Relaxed surfaces of ZrLa2O5 (C2/c)

Miller indices refer to the conventional cell with roughly a = 11.8 Å, b = 5.6 Å, c = 7.9 Å, beta = 110.5°. A slab's termination, or an adsorbate's site, needn't be the most stable one. Unless it was free, the lattice is the bulk crystal's, which may come from another functional.

A (310) slab (16 La, 40 O and 8 Zr atoms), relaxed in r2SCAN:
64
Lattice="7.9048 0 0 2.0596 10.0913 0 0 0 26.9836" pbc="T T F"
O 7.981 1.504 7.845
O 4.073 1.373 8.169
O 6.063 5.595 8.35
O 2.105 5.77 8.421
O 7.975 8 8.419
O 4.18 8.005 8.509
La 2.142 9.469 8.484
La 2.084 2.581 8.885
La 6.037 2.601 8.866
Zr 4.108 6.006 8.903
Zr 8.011 6.039 8.888
La 6.106 9.466 9.053
O 8.037 3.898 9.538
O 4.048 3.969 9.469
O 6.352 0.299 9.949
O 1.758 0.369 9.902
O 7.959 6.36 10.85
O 4.139 6.317 10.923
O 5.791 2.633 11.384
O 2.3 2.656 11.384
O 4.036 0.002 11.51
La 7.994 3.878 11.817
Zr 2.038 0.662 11.918
La 4.071 4.141 11.92
Zr 6.02 0.657 11.953
La 2.08 7.256 12.065
La 6.061 7.434 12.06
O 7.983 1.267 12.418
O 3.905 8.727 12.535
O 8.192 8.66 12.623
O 1.831 5.097 12.924
O 6.259 5.136 12.917
O 2.288 0.932 14.059
O 5.765 0.893 14.066
O 2.274 7.394 14.449
O 5.891 7.461 14.361
O 4.041 4.763 14.566
La 8.023 8.686 14.924
La 4.099 8.864 14.918
Zr 6.004 5.372 15.031
La 7.953 1.889 15.063
Zr 2.081 5.367 15.065
La 4.031 2.151 15.167
O 7.988 6.028 15.474
O 1.819 3.374 15.599
O 6.233 3.396 15.6
O 2.04 9.804 16.061
O 6.124 9.761 16.134
O 5.672 5.73 17.034
O 2.362 5.661 17.081
O 3.987 2.132 17.446
O 7.976 2.06 17.515
La 7.977 6.654 17.931
Zr 0.011 0.024 18.081
La 2.035 3.448 18.099
La 5.987 3.429 18.117
Zr 6.072 10.082 18.096
La 4.037 6.652 18.5
O 1.999 8.116 18.475
O 2.014 0.259 18.563
O 5.961 0.435 18.634
O 6.109 8.121 18.565
O 7.951 4.656 18.815
O 4.043 4.525 19.139

A (11-2) slab (16 La, 40 O and 8 Zr atoms), relaxed in r2SCAN:
64
Lattice="6.5268 0 0 -0.8305 11.6323 0 0 0 27.6786" pbc="T T F"
O 1.955 4.139 8.046
O 1.778 7.561 8.027
O 4.766 5.782 8.096
O 5.294 1.44 8.549
O 1.28 11.496 8.504
O 5.029 9.932 8.619
Zr 2.818 5.866 8.818
La 2.721 9.503 8.811
La 3.1 2.234 8.91
La 5.965 7.577 8.9
Zr 0.204 0.122 9.114
La -0.222 3.921 9.084
O 1.041 2.03 9.803
O 0.874 5.805 9.946
O 3.636 7.477 9.983
O 3.693 4.407 10.204
O 2.301 9.836 11.138
O -0.725 11.393 11.106
O -0.359 8.111 11.197
O 3.526 1.967 11.515
O 6.098 3.703 11.576
La 1.169 1.983 12.139
Zr 4.11 3.941 12.151
La 0.588 5.907 12.249
Zr 0.424 9.712 12.202
La 3.541 11.546 12.25
La 3.822 7.909 12.263
O 2.15 4.173 12.826
O 4.829 5.843 12.83
O 5.051 9.714 13.165
O 1.222 11.422 13.167
O 1.361 8.349 13.398
O 4.398 3.408 14.281
O 4.537 0.336 14.512
O 0.708 2.044 14.514
O 0.931 5.915 14.849
O 3.61 7.584 14.853
La 2.218 0.212 15.429
La 1.937 3.848 15.415
La 5.172 5.85 15.43
Zr 5.336 2.046 15.477
Zr 1.65 7.817 15.527
La 4.59 9.774 15.54
O -0.339 8.055 16.103
O 2.234 9.791 16.164
O 3.458 1.922 16.54
O 6.119 3.647 16.482
O 6.484 0.364 16.572
O 2.066 7.35 17.474
O 2.123 4.28 17.696
O 4.886 5.953 17.733
O 4.718 9.727 17.876
Zr 6.386 0.003 18.565
La -0.545 7.837 18.595
La -0.205 4.18 18.778
La 2.66 9.523 18.769
La 3.038 2.254 18.868
Zr 2.941 5.892 18.86
O 0.73 1.825 19.059
O 0.465 10.317 19.129
O 4.479 0.261 19.175
O 0.993 5.976 19.583
O 3.804 7.619 19.632
O 3.982 4.196 19.652
